Relaxed structures: P-3m1 ZrSe2(0001) on I-42d CuInS2(101)

8 cells of ZrSe2(0001) on 3 of CuInS2(101), with [1-100] along [11-1]; the film is strained by +3.1% and −0.7% in the plane and −0.1% along its normal. The learned potential PET-MAD placed the film on the substrate, for up to three pairs of terminations. DFT then relaxed up to 6 Å on each side of the interface, with the rest of the substrate held and the rest of the film rigid, and the same atoms of each slab alone.

The interface (30 Cu, 30 In, 60 S, 64 Se and 32 Zr atoms), relaxed in r2SCAN+rVV10:
216
Lattice="-2.7485 6.1944 0 -13.7427 -6.1944 0 0 0 61.44" pbc="T T F"
S -12.39 -0.529 6.842
S -6.893 -0.529 6.842
S -1.396 -0.528 6.842
S -14.881 -2.906 8.043
S -9.383 -2.906 8.043
S -6.635 3.288 8.043
In -13.353 1.217 8.127
In -7.856 1.217 8.127
In -2.358 1.217 8.127
In -10.977 -1.175 8.707
In -5.48 -1.175 8.707
In -2.731 5.019 8.707
S -12.477 -5.368 9.624
S -9.729 0.827 9.624
S -4.232 0.827 9.624
Cu -13.845 -3.522 9.982
Cu -8.348 -3.522 9.982
Cu -5.6 2.672 9.982
S -12.506 -1.733 10.626
S -7.009 -1.733 10.626
S -4.26 4.461 10.626
Cu -13.725 0.115 11.229
Cu -8.227 0.115 11.229
Cu -2.73 0.115 11.229
S -9.634 -4.272 11.738
S -6.885 1.922 11.738
S -1.388 1.922 11.738
In -10.994 -2.343 12.486
In -5.497 -2.343 12.486
In -2.749 3.852 12.486
S -14.957 -0.489 13.102
S -9.46 -0.489 13.102
S -3.963 -0.489 13.102
In -13.743 -4.83 13.718
In -10.994 1.364 13.718
In -5.497 1.364 13.718
S -12.368 -2.906 14.476
S -6.871 -2.906 14.476
S -4.123 3.289 14.476
Cu -13.743 -1.123 14.949
Cu -8.246 -1.123 14.949
Cu -2.748 -1.123 14.949
S -12.528 0.73 15.565
S -7.031 0.73 15.565
S -1.534 0.73 15.565
Cu -10.994 -3.611 16.181
Cu -8.246 2.584 16.181
Cu -2.749 2.584 16.181
S -15.117 -1.828 16.654
S -9.62 -1.828 16.654
S -4.123 -1.828 16.654
In -13.743 -6.098 17.412
In -10.994 0.097 17.412
In -5.497 0.096 17.412
S -12.209 -4.244 18.028
S -9.46 1.95 18.028
S -3.963 1.95 18.028
In -13.743 -2.391 18.644
In -8.246 -2.391 18.644
In -5.497 3.803 18.644
S -12.368 -0.467 19.403
S -6.871 -0.467 19.403
S -1.374 -0.467 19.403
Cu -10.994 -4.878 19.875
Cu -8.246 1.316 19.875
Cu -2.749 1.316 19.875
S -9.78 -3.025 20.491
S -7.031 3.17 20.491
S -1.534 3.17 20.491
Cu -10.994 -1.171 21.107
Cu -5.497 -1.171 21.107
Cu -2.749 5.023 21.107
S -15.117 0.611 21.58
S -9.62 0.611 21.58
S -4.123 0.611 21.58
In -13.743 -3.659 22.339
In -8.246 -3.659 22.339
In -5.497 2.536 22.339
S -12.209 -1.805 22.955
S -6.712 -1.805 22.955
S -3.963 4.389 22.955
In -13.743 0.048 23.57
In -8.246 0.048 23.57
In -2.749 0.048 23.57
S -9.62 -4.222 24.329
S -6.871 1.973 24.329
S -1.374 1.973 24.329
Cu -10.994 -2.439 24.802
Cu -5.497 -2.439 24.802
Cu -2.749 3.755 24.802
S -15.277 -0.586 25.418
S -9.78 -0.586 25.418
S -4.282 -0.586 25.418
Cu -13.714 -4.907 26.012
Cu -5.522 1.248 26.049
Cu -10.947 1.308 26.009
S -12.356 -3.128 26.505
S -4.142 3.037 26.475
S -9.582 3.077 26.541
In -13.747 -1.227 27.26
In -8.26 -1.234 27.282
In -5.537 4.908 27.281
S -1.284 0.625 27.778
S -12.268 0.692 27.786
S -6.773 0.663 27.892
In -2.847 2.44 28.511
In -11.043 -3.683 28.561
In -8.328 2.492 28.645
S -15.21 -1.769 29.225
Cu -13.462 -5.885 29.274
S -9.699 -1.68 29.293
Cu -5.157 0.225 29.326
Cu -10.724 0.303 29.31
S -4.109 -1.777 29.365
Cu -13.75 -3.076 30.099
S -12.249 -4.534 30.491
S -4.023 1.722 30.479
S -9.798 1.917 30.474
Cu -5.351 3.443 30.651
Cu -8.321 -2.526 30.83
Se -8.487 -1.459 33.041
Se -15.002 -0.617 33.145
Se -5.067 0.127 33.129
Se -11.619 0.896 33.145
Se -1.595 1.695 33.102
Se -8.116 2.455 33.137
Se -4.75 4.019 33.056
Se -11.933 -2.919 33.216
Zr -2.882 -0.114 34.648
Zr -9.409 0.638 34.648
Zr -2.532 3.745 34.619
Zr -13.19 -4.775 34.714
Zr -9.755 -3.253 34.697
Zr -6.274 -1.724 34.652
Zr -12.845 -0.91 34.745
Zr -5.971 2.17 34.698
Se -14.131 -2.732 36.237
Se -10.605 -1.165 36.229
Se -7.223 0.332 36.189
Se -3.769 1.934 36.196
Se -10.287 2.675 36.204
Se -6.849 4.25 36.212
Se -3.455 5.767 36.197
Se -13.748 1.154 36.264
Se -11.89 -3.016 39.262
Se -8.454 -1.468 39.262
Se -14.982 -0.693 39.262
Se -5.018 0.081 39.262
Se -11.546 0.855 39.262
Se -1.583 1.629 39.262
Se -8.11 2.404 39.262
Se -4.675 3.952 39.262
Zr -13.144 -4.837 40.813
Zr -9.708 -3.288 40.813
Zr -6.273 -1.74 40.813
Zr -12.8 -0.966 40.813
Zr -2.837 -0.191 40.813
Zr -9.365 0.583 40.813
Zr -5.929 2.132 40.813
Zr -2.493 3.68 40.813
Se -14.049 -2.785 42.363
Se -10.613 -1.237 42.363
Se -7.178 0.312 42.363
Se -13.706 1.086 42.363
Se -3.742 1.86 42.363
Se -10.27 2.635 42.363
Se -6.834 4.183 42.363
Se -3.399 5.732 42.363
Se -11.89 -3.016 45.448
Se -8.454 -1.468 45.448
Se -14.982 -0.693 45.448
Se -5.018 0.081 45.448
Se -11.546 0.855 45.448
Se -1.583 1.629 45.448
Se -8.11 2.404 45.448
Se -4.675 3.952 45.448
Zr -13.144 -4.837 46.999
Zr -9.708 -3.288 46.999
Zr -6.273 -1.74 46.999
Zr -12.8 -0.966 46.999
Zr -2.837 -0.191 46.999
Zr -9.365 0.583 46.999
Zr -5.929 2.132 46.999
Zr -2.493 3.68 46.999
Se -14.049 -2.785 48.549
Se -10.613 -1.237 48.549
Se -7.178 0.312 48.549
Se -13.706 1.086 48.549
Se -3.742 1.86 48.549
Se -10.27 2.635 48.549
Se -6.834 4.183 48.549
Se -3.399 5.732 48.549
Se -11.865 -3.053 51.56
Se -8.429 -1.504 51.56
Se -14.957 -0.73 51.56
Se -4.993 0.044 51.56
Se -11.521 0.819 51.56
Se -1.558 1.593 51.56
Se -8.086 2.367 51.56
Se -4.65 3.916 51.56
Zr -13.116 -4.866 53.097
Zr -9.68 -3.317 53.097
Zr -6.245 -1.768 53.097
Zr -12.772 -0.994 53.097
Zr -2.809 -0.22 53.097
Zr -9.337 0.555 53.097
Zr -5.901 2.103 53.097
Zr -2.465 3.652 53.097
Se -14.025 -2.825 54.636
Se -10.589 -1.276 54.636
Se -7.153 0.272 54.636
Se -13.681 1.047 54.636
Se -3.718 1.821 54.636
Se -10.246 2.595 54.636
Se -6.81 4.144 54.636
Se -3.374 5.693 54.636

The strained slab of P-3m1 ZrSe2(0001) alone (64 Se and 32 Zr atoms), relaxed in r2SCAN+rVV10:
96
Lattice="-2.7485 6.1944 0 -13.7427 -6.1944 0 0 0 34.56" pbc="T T F"
Se -11.935 -2.969 6.545
Se -8.499 -1.42 6.545
Se -15.027 -0.646 6.545
Se -5.064 0.128 6.545
Se -11.591 0.903 6.545
Se -1.628 1.677 6.545
Se -8.156 2.451 6.545
Se -4.72 4 6.545
Zr -13.184 -4.795 8.087
Zr -9.748 -3.246 8.087
Zr -6.313 -1.698 8.087
Zr -12.841 -0.923 8.087
Zr -2.877 -0.149 8.087
Zr -9.405 0.625 8.087
Zr -5.969 2.174 8.087
Zr -2.533 3.722 8.087
Se -14.092 -2.739 9.626
Se -10.656 -1.19 9.626
Se -7.221 0.359 9.626
Se -13.748 1.133 9.626
Se -3.785 1.907 9.626
Se -10.313 2.681 9.626
Se -6.877 4.23 9.626
Se -3.441 5.779 9.626
Se -11.902 -3.011 12.641
Se -8.466 -1.463 12.641
Se -14.994 -0.688 12.641
Se -5.03 0.086 12.641
Se -11.558 0.86 12.641
Se -1.595 1.634 12.641
Se -8.123 2.409 12.641
Se -4.687 3.957 12.641
Zr -13.156 -4.832 14.192
Zr -9.72 -3.284 14.192
Zr -6.285 -1.735 14.192
Zr -12.812 -0.961 14.192
Zr -2.849 -0.186 14.192
Zr -9.377 0.588 14.192
Zr -5.941 2.136 14.192
Zr -2.506 3.685 14.192
Se -14.061 -2.781 15.742
Se -10.626 -1.232 15.742
Se -7.19 0.317 15.742
Se -13.718 1.091 15.742
Se -3.754 1.865 15.742
Se -10.282 2.639 15.742
Se -6.846 4.188 15.742
Se -3.411 5.737 15.742
Se -11.902 -3.011 18.826
Se -8.466 -1.463 18.826
Se -14.994 -0.688 18.826
Se -5.03 0.086 18.826
Se -11.558 0.86 18.826
Se -1.595 1.634 18.826
Se -8.123 2.409 18.826
Se -4.687 3.957 18.826
Zr -13.156 -4.832 20.378
Zr -9.72 -3.284 20.378
Zr -6.285 -1.735 20.378
Zr -12.812 -0.961 20.378
Zr -2.849 -0.186 20.378
Zr -9.377 0.588 20.378
Zr -5.941 2.136 20.378
Zr -2.506 3.685 20.378
Se -14.061 -2.781 21.927
Se -10.626 -1.232 21.927
Se -7.19 0.317 21.927
Se -13.718 1.091 21.927
Se -3.754 1.865 21.927
Se -10.282 2.639 21.927
Se -6.846 4.188 21.927
Se -3.411 5.737 21.927
Se -11.877 -3.048 24.938
Se -8.441 -1.499 24.938
Se -14.969 -0.725 24.938
Se -5.006 0.049 24.938
Se -11.533 0.824 24.938
Se -1.57 1.598 24.938
Se -8.098 2.372 24.938
Se -4.662 3.921 24.938
Zr -13.128 -4.861 26.476
Zr -9.692 -3.312 26.476
Zr -6.257 -1.764 26.476
Zr -12.785 -0.989 26.476
Zr -2.821 -0.215 26.476
Zr -9.349 0.559 26.476
Zr -5.913 2.108 26.476
Zr -2.478 3.656 26.476
Se -14.037 -2.82 28.015
Se -10.601 -1.271 28.015
Se -7.166 0.277 28.015
Se -13.693 1.052 28.015
Se -3.73 1.826 28.015
Se -10.258 2.6 28.015
Se -6.822 4.149 28.015
Se -3.386 5.697 28.015

The interface (30 Cu, 30 In, 60 S, 64 Se and 32 Zr atoms), relaxed in r2SCAN+rVV10:
216
Lattice="-2.7485 6.1944 0 -13.7427 -6.1944 0 0 0 61.44" pbc="T T F"
S -12.278 -4.136 6.698
S -9.529 2.058 6.698
S -4.032 2.058 6.698
Cu -13.749 -5.532 7.335
Cu -11 0.662 7.335
Cu -5.503 0.662 7.335
Cu -13.433 -2.775 7.986
Cu -7.936 -2.775 7.986
Cu -5.187 3.42 7.986
S -12.501 -0.626 8.165
S -7.004 -0.626 8.165
S -1.507 -0.626 8.165
In -11.098 -4.754 8.746
In -8.35 1.441 8.746
In -2.853 1.441 8.746
S -15.016 -2.957 9.53
S -9.519 -2.957 9.53
S -6.77 3.237 9.53
In -10.993 -1.04 10.114
In -5.496 -1.04 10.114
In -2.747 5.154 10.114
S -12.349 -5.336 10.853
S -9.6 0.859 10.853
S -4.103 0.859 10.853
Cu -13.73 -3.565 11.336
Cu -8.233 -3.566 11.336
Cu -5.484 2.629 11.336
S -12.528 -1.709 11.948
S -7.031 -1.709 11.948
S -4.282 4.486 11.948
Cu -13.743 0.145 12.564
Cu -8.246 0.145 12.564
Cu -2.749 0.145 12.564
S -9.62 -4.267 13.036
S -6.871 1.927 13.036
S -1.374 1.927 13.036
In -10.994 -2.343 13.795
In -5.497 -2.343 13.795
In -2.749 3.852 13.795
S -14.957 -0.489 14.411
S -9.46 -0.489 14.411
S -3.963 -0.489 14.411
In -13.743 -4.83 15.027
In -10.994 1.364 15.027
In -5.497 1.364 15.027
S -12.368 -2.906 15.786
S -6.871 -2.906 15.786
S -4.123 3.289 15.786
Cu -13.743 -1.123 16.258
Cu -8.246 -1.123 16.258
Cu -2.748 -1.123 16.258
S -12.528 0.73 16.874
S -7.031 0.73 16.874
S -1.534 0.73 16.874
Cu -10.994 -3.611 17.49
Cu -8.246 2.584 17.49
Cu -2.749 2.584 17.49
S -15.117 -1.828 17.963
S -9.62 -1.828 17.963
S -4.123 -1.828 17.963
In -13.743 -6.098 18.721
In -10.994 0.097 18.721
In -5.497 0.096 18.721
S -12.209 -4.244 19.337
S -9.46 1.95 19.337
S -3.963 1.95 19.337
In -13.743 -2.391 19.953
In -8.246 -2.391 19.953
In -5.497 3.803 19.953
S -12.368 -0.467 20.712
S -6.871 -0.467 20.712
S -1.374 -0.467 20.712
Cu -10.994 -4.878 21.185
Cu -8.246 1.316 21.185
Cu -2.749 1.316 21.185
S -9.78 -3.025 21.8
S -7.031 3.17 21.8
S -1.534 3.17 21.8
Cu -10.994 -1.171 22.416
Cu -5.497 -1.171 22.416
Cu -2.749 5.023 22.416
S -15.117 0.611 22.889
S -9.62 0.611 22.889
S -4.123 0.611 22.889
In -13.743 -3.659 23.648
In -8.246 -3.659 23.648
In -5.497 2.536 23.648
S -12.209 -1.805 24.264
S -6.712 -1.805 24.264
S -3.963 4.389 24.264
In -13.743 0.048 24.879
In -8.246 0.048 24.879
In -2.749 0.048 24.879
S -9.636 -4.221 25.634
S -6.882 1.976 25.636
S -1.385 1.974 25.641
Cu -11.013 -2.43 26.142
Cu -5.501 -2.419 26.133
Cu -2.76 3.771 26.142
S -15.258 -0.576 26.731
S -9.767 -0.583 26.722
S -4.27 -0.57 26.726
Cu -13.838 -4.997 27.4
Cu -11.093 1.19 27.382
Cu -5.581 1.216 27.39
S -6.99 -3.151 27.727
S -12.468 -3.153 27.773
S -4.234 3.071 27.766
In -13.705 -1.124 28.628
In -8.216 -1.133 28.617
In -2.743 -1.111 28.643
In -10.628 -3.555 29.318
S -12.108 0.594 29.339
S -6.631 0.594 29.323
S -1.162 0.631 29.343
In -7.906 2.631 29.266
In -2.419 2.686 29.342
S -4.214 -1.75 30.462
S -15.185 -1.664 30.468
S -9.647 -1.734 30.477
Se -13.429 -5.313 33.26
Se -10 -3.764 33.278
Se -6.558 -2.206 33.257
Se -13.072 -1.439 33.272
Se -3.11 -0.634 33.317
Se -9.657 0.132 33.278
Se -6.205 1.675 33.27
Se -2.793 3.198 33.291
Zr -14.327 -3.265 34.81
Zr -10.901 -1.705 34.83
Zr -7.469 -0.149 34.795
Zr -13.989 0.603 34.816
Zr -10.559 2.172 34.816
Zr -7.123 3.715 34.824
Zr -3.683 5.264 34.833
Zr -4.033 1.387 34.857
Se -12.147 -3.534 36.361
Se -8.709 -1.971 36.358
Se -15.234 -1.213 36.363
Se -5.298 -0.436 36.369
Se -11.805 0.348 36.366
Se -1.828 1.127 36.379
Se -8.371 1.895 36.36
Se -4.942 3.449 36.379
Se -13.391 -5.36 39.412
Se -9.955 -3.811 39.412
Se -6.52 -2.263 39.412
Se -13.048 -1.488 39.412
Se -3.084 -0.714 39.412
Se -9.612 0.06 39.412
Se -6.176 1.609 39.412
Se -2.741 3.158 39.412
Zr -14.302 -3.309 40.963
Zr -10.866 -1.76 40.963
Zr -7.431 -0.212 40.963
Zr -13.958 0.562 40.963
Zr -3.995 1.337 40.963
Zr -10.523 2.111 40.963
Zr -7.087 3.66 40.963
Zr -3.651 5.208 40.963
Se -12.115 -3.58 42.513
Se -8.679 -2.032 42.513
Se -15.207 -1.258 42.513
Se -5.244 -0.483 42.513
Se -11.771 0.291 42.513
Se -1.808 1.065 42.513
Se -8.336 1.84 42.513
Se -4.9 3.388 42.513
Se -13.391 -5.36 45.597
Se -9.955 -3.811 45.597
Se -6.52 -2.263 45.597
Se -13.048 -1.488 45.597
Se -3.084 -0.714 45.597
Se -9.612 0.06 45.597
Se -6.176 1.609 45.597
Se -2.741 3.158 45.597
Zr -14.302 -3.309 47.149
Zr -10.866 -1.76 47.149
Zr -7.431 -0.212 47.149
Zr -13.958 0.562 47.149
Zr -3.995 1.337 47.149
Zr -10.523 2.111 47.149
Zr -7.087 3.66 47.149
Zr -3.651 5.208 47.149
Se -12.115 -3.58 48.699
Se -8.679 -2.032 48.699
Se -15.207 -1.258 48.699
Se -5.244 -0.483 48.699
Se -11.771 0.291 48.699
Se -1.808 1.065 48.699
Se -8.336 1.84 48.699
Se -4.9 3.388 48.699
Se -13.366 -5.396 51.709
Se -9.931 -3.848 51.709
Se -6.495 -2.299 51.709
Se -13.023 -1.525 51.709
Se -3.059 -0.751 51.709
Se -9.587 0.024 51.709
Se -6.151 1.572 51.709
Se -2.716 3.121 51.709
Zr -14.274 -3.338 53.247
Zr -10.838 -1.789 53.247
Zr -7.403 -0.24 53.247
Zr -13.93 0.534 53.247
Zr -3.967 1.308 53.247
Zr -10.495 2.082 53.247
Zr -7.059 3.631 53.247
Zr -3.623 5.18 53.247
Se -12.091 -3.62 54.786
Se -8.655 -2.071 54.786
Se -15.183 -1.297 54.786
Se -5.219 -0.522 54.786
Se -11.747 0.252 54.786
Se -1.784 1.026 54.786
Se -8.311 1.801 54.786
Se -4.876 3.349 54.786
